Relaxed crystal structures

Cs2IrF6 (P-3m1), relaxed in PBE:
{"group": "P-3m1", "cell": {"a": 6.344, "c": 5.243}, "sites": [["Cs", "2d", "1/3", "2/3", 0.2895], ["Ir", "1a", 0, 0, 0], ["F", "6i", 0.1487, 0.8513, 0.7904]]}

AuIrF7 (Imma), relaxed in PBE:
{"group": "Imma", "cell": {"a": 7.096, "b": 11.933, "c": 8.773}, "sites": [["Ir", "4a", 0, 0, 0], ["Au", "4c", 0.25, 0.25, 0.25], ["F", "4e", 0, 0.25, 0.3623], ["F", "8h", 0, 1.0312, 0.2112], ["F", "16j", 0.314, 0.3893, 0.5231]]}

AuIrF8 (P21), relaxed in PBE:
{"group": "P2_1", "cell": {"a": 12.771, "b": 5.484, "c": 5.697, "beta": 88.15}, "sites": [["Au", "2a", 0.0002, 0, 0.2485], ["Ir", "2a", 0.3191, 0.7468, 0.2442], ["F", "2a", 0.0335, 0.3064, 0.4465], ["F", "2a", 0.0383, 0.1939, 0.9455], ["F", "2a", 0.4359, 0.8579, 0.4008], ["F", "2a", 0.1997, 0.638, 0.0885], ["F", "2a", 0.3925, 0.4682, 0.1469], ["F", "2a", 0.2425, 0.024, 0.3414], ["F", "2a", 0.2707, 0.5852, 0.5163], ["F", "2a", 0.3643, -0.0902, -0.028]]}
